Relaxed structures from a DFT study of interstitial H near the interface of amorphous Al2O3 on amorphous InGa3Zn2O8

They can include metastable forms and reference structures, such as a clean host or a free molecule. Learned potentials proposed many of the starting structures, and made any amorphous part.

A periodic cell (Al52Ga30HIn10O158Zn20, net moment 1 μB), relaxed in r2SCAN:
271
Lattice="11 0 0 0 11 0 0 0 25.3497" pbc="T T T"
Ga 8.313 3.842 0.229
O 7.82 9.379 0.217
O 0.168 9.874 0.219
In 2.463 3.841 0.382
Zn 3.511 0.682 0.656
Zn 7.552 0.316 0.801
Ga 5.517 5.168 0.91
O 5.785 7.17 0.864
O 3.656 5.426 1.038
Ga 3.096 7.206 0.983
Ga 9.507 9.044 0.961
O 5.734 3.155 1.185
O 8.826 5.41 1.216
In 10.825 6.12 1.222
O 1.3 7.666 1.174
O 8.962 2.778 1.605
O 3.107 10.04 1.557
O 0.279 0.898 1.74
O 2.917 2.286 1.688
Zn 10.93 2.804 1.755
Zn 1.273 9.879 1.858
O 8.937 10.473 2.197
O 6.363 0.425 2.334
O 0.672 4.471 2.399
O 9.826 7.759 2.386
O 3.756 7.669 2.645
Ga 6.091 2.176 2.66
O 6 5.468 2.736
Ga 5.574 7.325 2.832
Zn 8.25 6.409 2.866
H 5.311 9.497 3.091
Ga 10.202 0.353 3.223
Zn 8.776 3.733 3.244
Ga 3.807 9.785 3.214
O 7.207 7.981 3.251
Ga 2.894 2.058 3.488
O 0.38 9.859 3.631
In 7.259 9.997 3.653
O 4.686 2.624 3.896
O 3.008 0.334 4.011
O 7.304 2.594 3.988
Zn 4.818 4.685 3.958
O 1.034 6.772 4.006
Ga 10.743 8.085 3.979
Ga 1.255 4.835 4.113
O 10.062 1.963 4.191
O 8.813 5.261 4.341
Zn 2.911 7.113 4.397
O 1.776 2.92 4.63
O 3.095 5.169 4.672
O 3.059 8.992 4.893
O 8.802 10.808 4.94
O 4.918 7.245 4.97
Zn 1.704 10.413 5.049
Ga 8.394 1.648 5.195
O 6.09 9.848 5.381
Ga 5.563 2.585 5.588
O 5.952 4.388 5.645
O 10.102 8.098 5.68
Zn 10.833 2.887 5.86
O 0.596 4.727 5.887
Ga 4.6 8.909 6
O 6.789 1.382 6.241
In 7.92 4.977 6.254
Zn 4.946 6.048 6.407
O 8.91 2.948 6.474
In 2.526 3.902 6.566
Zn 10.86 6.407 6.601
O 0.822 10.359 6.699
O 4.117 2.454 6.762
In 9.214 9.678 6.762
O 4.401 10.519 7.132
Ga 6.278 10.762 7.076
O 1.494 7.12 7.424
O 1.05 2.469 7.46
O 9.293 5.831 7.495
O 6.452 6.164 7.584
Zn 1.808 0.671 7.668
O 3.804 5.152 7.704
O 4.359 8.061 7.742
O 7.36 9.389 7.727
Ga 0.998 8.811 7.78
O 9.255 0.426 8.027
In 8.067 2.151 8.395
Ga 4.569 1.873 8.463
O 10.269 8.899 8.494
O 6.188 1.026 8.676
Zn 3.019 6.764 8.684
O 7.187 4.023 8.757
Ga 5.505 4.846 8.847
Ga 3.946 9.774 8.806
In 6.32 7.88 8.882
O 3.184 0.835 9.021
O 2.137 9.484 9.011
Ga 0.406 2.724 9.226
Zn 8.915 5.139 9.253
O 9.666 3.236 9.494
O 4.623 3.303 9.64
O 1.712 3.934 9.776
Ga 9.693 10.946 9.783
O 0.295 0.952 9.923
O 4.981 6.298 9.903
Ga 9.649 7.883 9.903
O 5.435 9.562 9.884
O 7.962 7.146 9.956
O 10.355 6.247 10.253
Zn 1.93 0.059 10.397
Zn 6.346 0.182 10.535
O 8.248 0.97 10.517
O 2.4 6.934 10.684
Ga 3.184 3.308 10.777
O 9.819 9.461 10.985
In 0.96 5.395 11.165
O 3.014 9.863 11.391
O 2.535 1.804 11.607
In 9.164 2.565 11.612
Ga 4.345 6.428 11.665
Zn 7.795 6.3 11.753
O 0.027 3.523 11.941
O 5.355 1.044 12.009
O 3.508 4.694 11.992
Ga 2.242 8.353 11.958
O 8.236 4.454 12.104
O 6.027 6.942 12.338
Zn 3.697 0.244 12.547
O 10.292 1.109 12.836
Ga 1.078 1.594 12.785
Ga 9.839 9.089 12.834
O 3.496 7.483 13.027
O 8.475 7.831 12.955
O 0.637 8.323 12.983
O 0.667 5.639 13.266
Ga 6.183 1.885 13.368
O 1.951 0.101 13.505
Ga 6.695 8.249 13.492
O 8.026 2.134 13.6
O 5.981 3.699 13.623
Al 0.054 4.059 13.651
Zn 4.103 4.177 13.728
O 6.553 10.041 13.746
Al 7.828 4.084 13.795
O 1.265 2.865 14.081
Al 0.722 7.052 14.264
O 9.709 10.019 14.416
Ga 9.446 0.946 14.57
O 9.555 4.048 14.574
O 7.5 5.602 14.755
Al 3.746 7.503 14.843
O 4.206 5.704 15.02
O 5.508 1.369 15.077
O 5.773 7.613 15.069
O 3.365 9.315 15.088
Al 2.004 10.487 15.125
O 2.09 6.791 15.288
O 10.341 7.278 15.299
Al 6.472 10.851 15.278
O 3.296 3.432 15.478
Al 5.886 5.782 15.595
Al 8.781 6.488 15.694
Al 1.456 2.511 15.839
O 8.065 0.372 15.883
O 10.543 1.901 15.894
Al 2.564 5.123 15.882
Al 9.961 8.992 15.923
O 2.304 0.959 16.04
O 0.687 9.659 16.027
Al 4.797 2.697 16.135
O 0.865 4.28 16.144
O 8.284 8.208 16.072
Al 9.867 3.579 16.378
O 5.846 4.116 16.446
O 5.757 9.815 16.49
Al 6.607 8.216 16.703
Al 4.088 9.382 16.718
O 8.144 2.871 16.926
O 9.024 5.186 16.911
O 4.091 7.667 16.997
O 6.715 6.37 17.153
Al 7.359 4.414 17.338
Al 8.031 1.211 17.45
O 4.37 1.948 17.638
O 2.702 5.311 17.627
O 2.94 10.201 17.654
O 1.604 2.523 17.806
Al 1.185 9.619 17.758
Al 2.741 1.028 17.909
Al 2.936 6.988 18.145
O 10.239 9.102 18.087
O 10.355 3.456 18.212
Al 1.233 4.343 18.212
O 1.462 7.955 18.222
O 6.599 0.624 18.311
O 6.903 8.544 18.433
O 9.414 0.801 18.476
Al 10.981 1.796 18.544
O 0.947 0.189 18.589
O 0.174 5.733 18.572
Al 9.524 5.046 18.95
Al 7.301 6.837 18.905
Al 10.807 7.434 18.93
O 7.562 4.773 19.065
O 9.047 6.86 19.086
Al 5.195 1.565 19.187
Al 6.436 10.07 19.344
Al 9.502 10.227 19.328
O 3.467 0.942 19.656
O 4.799 9.345 19.672
O 3.511 6.817 19.787
O 1.913 4.246 20.028
O 6.003 2.918 20.123
O 6.013 6.444 20.071
O 8.002 10.054 20.219
O 0.51 1.869 20.263
Al 1.036 0.122 20.47
Al 6.199 4.705 20.5
O 5.77 0.464 20.606
O 2.183 9.73 20.6
O 9.827 4.68 20.675
O 0.247 7.482 20.658
Al 4.955 7.823 20.656
Al 3.855 10.489 20.669
Al 2.977 5.477 20.783
O 10.491 10.285 20.755
Al 1.349 3.036 21.21
O 4.413 4.615 21.398
Al 6.603 1.818 21.469
Al 0.088 5.805 21.521
Al 1.788 8.134 21.534
O 6.29 8.532 21.669
O 1.841 6.228 21.909
O 3.642 8.149 21.922
Al 7.638 9.547 21.883
O 8.277 2.324 21.981
O 7.218 4.874 22.02
Al 8.903 4.198 22.143
O 2.727 2.428 22.216
O 1.051 0.359 22.268
O 0.467 3.963 22.398
O 3.968 10.916 22.49
Al 4.167 3.37 22.643
Al 10.66 10.154 22.573
O 9.825 6.027 22.75
O 9.132 9.045 22.702
O 5.658 2.434 22.84
O 7.127 0.056 22.864
Al 2.518 0.81 23.024
O 0.827 8.788 23.024
Al 6.601 5.745 23.445
Al 8.446 1.308 23.457
Al 9.262 7.461 23.519
Al 4.207 7.866 23.536
O 5.024 6.358 23.598
Al 5.408 10.755 23.557
O 9.972 0.473 23.844
O 9.269 3.779 23.941
O 7.602 7.096 24.014
Al 0.033 3.948 24.068
O 5.37 9.1 24.202
O 4.047 3.426 24.406
O 2.827 7.947 24.636
O 2.075 0.581 24.677
Al 5.712 2.548 24.761
O 6.658 4.532 24.802
Al 0.997 8.36 24.774
O 5.126 0.825 24.93
O 7.539 1.881 24.879
O 0.911 5.139 25.015
O 10.219 7.666 24.995
O 0.487 2.588 25.107
Al 6.636 8.185 25.059
Al 0.353 0.743 25.19

A periodic cell (Al52Ga30HIn10O158Zn20, charge +1), relaxed in r2SCAN:
271
Lattice="11 0 0 0 11 0 0 0 25.3497" pbc="T T T"
Ga 8.31 3.827 0.221
O 7.822 9.382 0.219
O 0.166 9.874 0.218
In 2.462 3.842 0.377
Zn 3.506 0.692 0.66
Zn 7.555 0.319 0.809
Ga 5.516 5.159 0.914
O 5.782 7.163 0.851
O 3.655 5.424 1.038
Ga 3.088 7.201 0.987
Ga 9.508 9.046 0.967
O 5.73 3.154 1.186
O 8.818 5.396 1.23
In 10.82 6.12 1.222
O 1.296 7.664 1.177
O 8.974 2.772 1.596
O 3.105 10.047 1.556
O 0.278 0.897 1.741
O 2.907 2.293 1.692
Zn 10.942 2.803 1.759
Zn 1.27 9.901 1.859
O 8.939 10.474 2.198
O 6.365 0.429 2.34
O 0.657 4.478 2.408
O 9.825 7.757 2.393
O 3.756 7.677 2.641
Ga 6.091 2.181 2.665
O 5.999 5.471 2.737
Ga 5.569 7.325 2.816
Zn 8.249 6.419 2.877
H 5.308 9.513 3.119
Ga 10.198 0.357 3.231
Zn 8.778 3.752 3.221
O 7.197 7.987 3.234
Ga 3.802 9.793 3.212
Ga 2.892 2.066 3.492
O 0.381 9.864 3.634
In 7.262 10 3.654
O 4.684 2.628 3.899
O 3.004 0.341 4.016
O 7.318 2.616 3.971
Zn 4.82 4.688 3.963
O 1.046 6.783 4.019
Ga 10.748 8.093 3.982
Ga 1.25 4.841 4.116
O 10.067 1.971 4.192
O 8.812 5.265 4.341
Zn 2.921 7.115 4.404
O 1.779 2.935 4.638
O 3.09 5.175 4.664
O 3.057 8.995 4.89
O 8.805 10.817 4.936
O 4.899 7.238 4.969
Zn 1.704 10.415 5.052
Ga 8.387 1.659 5.183
O 6.118 9.812 5.397
Ga 5.538 2.584 5.599
O 5.941 4.385 5.651
O 10.1 8.101 5.68
Zn 10.825 2.889 5.862
O 0.588 4.734 5.893
Ga 4.602 8.905 5.997
O 6.772 1.373 6.209
In 7.911 4.969 6.253
Zn 4.949 6.053 6.415
O 8.9 2.948 6.473
In 2.517 3.914 6.583
Zn 10.861 6.414 6.61
O 0.838 10.364 6.709
O 4.097 2.452 6.772
In 9.21 9.68 6.761
O 4.403 10.517 7.115
Ga 6.281 10.764 7.075
O 1.498 7.129 7.412
O 1.043 2.479 7.461
O 9.288 5.836 7.484
O 6.453 6.165 7.587
Zn 1.815 0.694 7.657
O 3.8 5.159 7.71
O 4.364 8.061 7.74
O 7.36 9.392 7.741
Ga 1.001 8.819 7.789
O 9.254 0.427 8.022
In 8.072 2.152 8.398
Ga 4.568 1.873 8.47
O 10.27 8.902 8.493
O 6.19 1.029 8.664
O 7.187 4.026 8.745
Zn 3.018 6.775 8.69
Ga 3.946 9.781 8.792
Ga 5.504 4.846 8.851
In 6.321 7.878 8.891
O 3.191 0.814 9.015
O 2.148 9.453 9.036
Ga 0.404 2.727 9.233
Zn 8.918 5.144 9.249
O 9.664 3.24 9.495
O 4.625 3.302 9.642
O 1.715 3.936 9.772
Ga 9.694 10.944 9.778
O 0.297 0.951 9.918
O 4.985 6.3 9.905
Ga 9.652 7.885 9.903
O 5.428 9.57 9.883
O 7.968 7.138 9.954
O 10.365 6.248 10.236
Zn 1.929 0.055 10.392
Zn 6.348 0.186 10.534
O 8.247 0.972 10.51
O 2.402 6.933 10.682
Ga 3.185 3.313 10.78
O 9.82 9.462 10.983
In 0.961 5.395 11.162
O 3.004 9.872 11.411
O 2.535 1.805 11.6
In 9.161 2.562 11.613
Ga 4.351 6.426 11.668
Zn 7.8 6.3 11.756
O 0.032 3.515 11.936
O 5.356 1.048 12.005
O 3.509 4.695 11.994
Ga 2.242 8.348 11.956
O 8.244 4.455 12.107
O 6.031 6.944 12.336
Zn 3.698 0.259 12.551
O 10.292 1.109 12.835
Ga 1.075 1.607 12.777
Ga 9.841 9.09 12.83
O 3.497 7.481 13.024
O 8.479 7.83 12.955
O 0.64 8.325 12.983
O 0.661 5.64 13.26
Ga 6.185 1.887 13.367
O 1.953 0.115 13.505
Ga 6.698 8.251 13.491
O 8.028 2.135 13.6
O 5.982 3.7 13.621
Al 0.048 4.06 13.644
Zn 4.104 4.175 13.728
O 6.555 10.042 13.743
Al 7.829 4.083 13.796
O 1.26 2.871 14.084
Al 0.723 7.051 14.261
O 9.711 10.02 14.412
Ga 9.447 0.946 14.569
O 9.556 4.051 14.577
O 7.501 5.599 14.76
Al 3.745 7.5 14.839
O 4.206 5.702 15.02
O 5.508 1.369 15.074
O 5.774 7.612 15.067
O 3.36 9.313 15.081
Al 1.998 10.484 15.119
O 2.09 6.786 15.286
O 10.344 7.276 15.299
Al 6.474 10.852 15.275
O 3.293 3.429 15.478
Al 5.885 5.781 15.594
Al 8.786 6.485 15.691
Al 1.454 2.506 15.839
O 8.067 0.372 15.883
O 10.544 1.9 15.898
Al 2.567 5.12 15.881
Al 9.959 8.99 15.913
O 2.302 0.951 16.041
O 0.685 9.656 16.029
Al 4.798 2.695 16.133
O 8.286 8.204 16.073
O 0.865 4.278 16.161
Al 9.868 3.577 16.379
O 5.845 4.114 16.446
O 5.758 9.816 16.488
Al 6.607 8.215 16.698
Al 4.087 9.385 16.706
O 8.147 2.872 16.928
O 9.029 5.189 16.919
O 4.091 7.67 16.992
O 6.713 6.369 17.156
Al 7.358 4.414 17.335
Al 8.034 1.212 17.448
O 4.369 1.945 17.635
O 2.701 5.311 17.628
O 2.946 10.196 17.66
O 1.603 2.514 17.809
Al 1.186 9.617 17.756
Al 2.743 1.025 17.909
Al 2.938 6.989 18.136
O 10.238 9.096 18.094
O 10.357 3.455 18.218
Al 1.233 4.333 18.201
O 1.461 7.952 18.227
O 6.601 0.625 18.312
O 6.903 8.543 18.431
O 9.413 0.797 18.48
Al 10.981 1.791 18.545
O 0.947 0.182 18.593
O 0.176 5.729 18.593
Al 7.298 6.835 18.901
Al 10.802 7.437 18.92
Al 9.517 5.036 18.952
O 7.559 4.773 19.065
O 9.049 6.857 19.094
Al 5.195 1.566 19.183
Al 6.439 10.072 19.333
Al 9.501 10.223 19.329
O 3.468 0.943 19.656
O 4.808 9.34 19.689
O 3.518 6.815 19.779
O 1.91 4.24 20.022
O 6.002 2.915 20.123
O 6.018 6.447 20.079
O 7.998 10.045 20.223
O 0.504 1.863 20.267
Al 1.036 0.117 20.47
Al 6.199 4.701 20.497
O 5.766 0.459 20.604
O 2.191 9.728 20.606
O 9.814 4.671 20.682
O 0.242 7.472 20.659
Al 4.943 7.809 20.655
Al 3.864 10.499 20.673
Al 2.98 5.468 20.761
O 10.494 10.268 20.756
Al 1.352 3.029 21.207
O 4.409 4.611 21.391
Al 6.597 1.814 21.468
Al 0.079 5.778 21.531
Al 1.793 8.147 21.542
O 6.286 8.534 21.674
O 1.835 6.239 21.874
O 3.642 8.138 21.928
Al 7.641 9.554 21.891
O 8.272 2.317 21.979
O 7.212 4.868 22.02
Al 8.883 4.174 22.14
O 2.726 2.422 22.215
O 1.051 0.352 22.268
O 0.484 3.978 22.393
O 3.968 10.912 22.494
Al 4.165 3.367 22.64
Al 10.659 10.154 22.579
O 9.131 9.046 22.706
O 5.655 2.429 22.84
O 9.828 6.029 22.756
O 7.125 0.056 22.867
Al 2.517 0.807 23.027
O 0.824 8.782 23.026
Al 6.603 5.741 23.446
Al 8.444 1.306 23.459
Al 9.262 7.462 23.523
Al 4.206 7.865 23.545
O 5.024 6.356 23.576
Al 5.405 10.759 23.564
O 9.971 0.474 23.842
O 9.27 3.773 23.932
O 7.599 7.097 24.01
Al 0.033 3.95 24.064
O 5.378 9.097 24.193
O 4.046 3.427 24.404
O 2.825 7.944 24.639
O 2.073 0.581 24.679
Al 5.708 2.548 24.762
O 6.658 4.531 24.801
Al 0.994 8.36 24.782
O 5.124 0.826 24.936
O 7.538 1.884 24.88
O 0.908 5.142 25.014
O 10.214 7.665 25.002
O 0.488 2.591 25.103
Al 6.642 8.186 25.061
Al 0.351 0.745 25.19

A periodic cell (Al52Ga30HIn10O158Zn20, charge +1), relaxed in r2SCAN:
271
Lattice="11 0 0 0 11 0 0 0 25.3497" pbc="T T T"
O 7.89 9.383 0.128
Ga 8.366 3.884 0.231
O 0.238 9.919 0.262
In 2.516 3.928 0.407
Zn 7.495 0.286 0.701
Zn 3.594 0.698 0.67
O 6.423 6.954 0.811
H 7.343 6.592 0.94
Ga 9.561 9.092 0.92
Ga 5.55 5.115 0.994
O 3.735 5.555 1.033
Ga 3.148 7.329 1.092
O 5.765 3.158 1.22
O 8.779 5.532 1.179
In 10.86 6.173 1.214
O 1.357 7.734 1.229
O 9.031 2.866 1.613
O 2.952 2.323 1.671
Zn 10.978 2.854 1.703
O 3.242 10.11 1.703
O 0.317 0.949 1.762
Zn 1.368 9.988 1.907
O 8.919 10.536 2.128
O 6.224 0.316 2.188
O 0.726 4.505 2.329
O 9.817 7.795 2.341
Ga 6.005 2.06 2.645
O 3.99 7.814 2.687
O 5.906 5.459 2.844
Zn 8.378 6.415 2.993
Ga 10.185 0.385 3.188
Zn 8.716 3.614 3.322
O 7.257 7.948 3.326
Ga 5.61 7.234 3.4
Ga 3.817 9.859 3.422
Ga 2.784 2.029 3.46
In 7.247 9.994 3.506
O 0.324 9.873 3.604
O 7.258 2.426 3.935
O 4.615 2.502 3.885
O 0.967 6.741 3.893
Ga 10.735 8.099 3.947
Zn 4.732 4.525 3.982
O 2.807 0.343 4.078
Ga 1.218 4.827 4.089
O 9.953 1.902 4.267
O 8.722 5.158 4.393
Zn 2.814 7.123 4.385
O 5.368 9.748 4.393
O 1.695 2.949 4.567
O 3.06 5.184 4.686
O 8.671 10.696 4.906
O 2.912 8.937 4.989
Zn 1.568 10.376 5.13
Ga 8.262 1.517 5.239
O 4.991 7.203 5.168
Ga 5.433 2.405 5.604
O 10.002 7.997 5.604
O 5.872 4.215 5.669
O 0.481 4.7 5.833
Zn 10.667 2.909 5.88
Ga 4.56 8.878 5.987
O 6.608 1.095 6.104
In 7.779 4.936 6.303
Zn 4.768 5.838 6.442
O 8.727 2.833 6.533
In 2.391 3.866 6.549
Zn 10.713 6.344 6.587
O 3.981 2.42 6.748
In 9.097 9.559 6.689
O 0.515 10.3 6.681
O 4.494 10.462 7
O 7.053 9.151 7.168
O 0.923 2.451 7.446
O 1.344 7.062 7.41
Ga 6.279 10.792 7.439
O 9.187 5.731 7.519
O 6.286 6.021 7.643
Ga 0.836 8.739 7.75
Zn 1.473 0.572 7.784
O 3.6 5.085 7.767
O 4.184 8.06 7.8
O 8.811 0.223 8.101
O 10.098 8.807 8.447
Ga 4.41 1.931 8.466
In 8.029 2.206 8.525
O 6.103 1.197 8.699
Zn 2.85 6.708 8.705
Ga 3.827 9.797 8.693
In 6.169 7.829 8.771
O 3.125 0.743 8.911
O 1.984 9.56 8.878
O 7.124 4.015 9.036
Ga 5.438 4.837 8.958
Ga 0.36 2.743 9.222
Zn 8.782 5.129 9.29
O 9.644 3.23 9.554
O 5.51 9.747 9.57
O 0.231 0.879 9.713
O 4.497 3.307 9.673
O 1.604 3.965 9.822
Ga 9.572 10.94 9.805
Ga 9.498 7.909 9.921
O 4.863 6.312 9.966
O 7.77 7.336 9.978
Zn 1.889 0.052 10.379
O 10.042 6.237 10.416
Zn 6.291 0.261 10.57
O 8.198 1.025 10.572
O 2.072 6.942 10.59
Ga 3.072 3.361 10.828
O 9.805 9.48 10.982
In 0.741 5.403 11.201
O 3.023 9.802 11.271
O 2.447 1.755 11.499
In 9.166 2.605 11.693
Zn 7.877 6.321 11.739
Ga 4.47 6.365 11.773
Ga 2.207 8.297 11.865
O 3.539 4.686 12.041
O 5.315 1.039 12.053
O 0.009 3.539 12.071
O 8.2 4.461 12.132
O 6.108 6.903 12.418
Zn 3.677 0.17 12.5
O 10.293 1.049 12.804
Ga 1.065 1.554 12.771
Ga 9.876 9.124 12.844
O 3.51 7.485 12.949
O 8.532 7.846 12.967
O 0.654 8.35 12.982
O 0.684 5.662 13.3
Ga 6.194 1.873 13.399
O 1.971 0.049 13.462
Ga 6.772 8.251 13.536
O 8.04 2.119 13.621
O 5.995 3.684 13.671
Al 0.174 4.077 13.847
Zn 4.112 4.131 13.764
Al 7.837 4.101 13.826
O 6.596 10.047 13.764
O 1.388 2.791 14.034
Al 0.741 7.09 14.271
O 9.735 10.03 14.442
Ga 9.465 0.945 14.577
O 9.551 4.039 14.588
O 7.519 5.614 14.794
Al 3.776 7.518 14.784
O 4.226 5.72 14.996
O 5.539 1.37 15.111
O 5.793 7.629 15.083
O 3.418 9.319 15.069
Al 2.045 10.482 15.104
O 2.132 6.844 15.27
O 10.375 7.295 15.331
Al 6.508 10.855 15.3
O 3.33 3.446 15.511
Al 5.897 5.805 15.617
Al 8.814 6.503 15.71
Al 1.534 2.522 15.806
Al 2.567 5.159 15.849
O 8.097 0.386 15.907
O 10.582 1.916 15.877
O 0.864 4.313 15.862
Al 9.994 9.005 15.95
O 2.349 0.954 16.025
O 0.736 9.66 16.019
O 8.306 8.221 16.078
Al 4.84 2.713 16.155
Al 9.876 3.583 16.371
O 5.865 4.143 16.477
O 5.792 9.824 16.513
Al 6.634 8.226 16.726
Al 4.125 9.373 16.708
O 9.064 5.206 16.934
O 8.173 2.897 16.952
O 4.14 7.667 17.023
O 6.742 6.388 17.18
Al 7.386 4.448 17.353
Al 8.065 1.234 17.463
O 2.675 5.322 17.6
O 4.404 1.963 17.652
Al 1.238 9.635 17.744
O 2.995 10.207 17.652
O 1.655 2.582 17.753
Al 2.785 1.036 17.892
Al 2.971 6.994 18.149
O 10.284 9.132 18.08
O 10.433 3.488 18.183
O 1.505 7.975 18.231
O 6.636 0.654 18.329
Al 1.307 4.348 18.336
O 9.464 0.831 18.474
Al 0.032 1.816 18.51
O 6.952 8.568 18.451
O 1.013 0.223 18.557
O 0.239 5.744 18.611
Al 9.571 5.075 18.936
Al 7.355 6.866 18.921
Al 10.861 7.457 18.945
O 7.603 4.804 19.082
O 9.103 6.886 19.082
Al 5.229 1.595 19.202
Al 6.483 10.099 19.346
Al 9.553 10.257 19.325
O 3.493 0.963 19.665
O 4.856 9.37 19.699
O 3.574 6.816 19.784
O 6.029 2.959 20.134
O 2.014 4.247 20.069
O 6.09 6.491 20.122
O 0.59 1.904 20.224
O 8.052 10.083 20.221
Al 1.114 0.156 20.447
Al 6.268 4.739 20.514
O 5.811 0.504 20.624
O 2.241 9.746 20.611
O 9.882 4.695 20.66
O 0.295 7.513 20.67
Al 5.014 7.856 20.682
O 10.561 10.333 20.738
Al 3.907 10.519 20.676
Al 3.051 5.511 20.826
Al 1.421 3.022 21.234
Al 6.652 1.864 21.471
O 4.49 4.682 21.472
Al 0.16 5.817 21.487
Al 1.829 8.15 21.538
O 6.316 8.606 21.734
O 1.891 6.239 21.927
O 3.687 8.128 21.946
Al 7.704 9.583 21.884
O 8.334 2.345 21.983
O 7.284 4.877 22.032
Al 8.981 4.213 22.14
O 2.802 2.442 22.246
O 1.117 0.414 22.253
O 0.509 3.945 22.388
O 4.019 10.913 22.502
Al 10.732 10.2 22.554
Al 4.223 3.401 22.672
O 9.218 9.082 22.672
O 9.943 6.016 22.751
O 7.194 0.077 22.886
O 5.713 2.467 22.851
Al 2.582 0.82 23.044
O 0.898 8.835 23.04
Al 8.511 1.338 23.462
Al 6.674 5.738 23.458
Al 9.406 7.487 23.456
Al 5.47 10.782 23.55
Al 4.242 7.925 23.57
O 5.169 6.493 23.747
O 10.04 0.498 23.844
O 7.74 7.097 23.875
O 9.323 3.806 23.953
Al 0.09 3.984 24.059
O 5.406 9.143 24.273
O 4.107 3.495 24.435
O 2.139 0.566 24.699
O 2.898 8.032 24.708
Al 5.782 2.599 24.758
O 6.69 4.5 24.806
Al 1.069 8.423 24.801
O 5.181 0.872 24.909
O 7.598 1.905 24.887
Al 6.756 8.18 24.876
O 0.956 5.183 25.011
O 10.309 7.705 24.974
O 0.553 2.614 25.088
Al 0.412 0.775 25.187
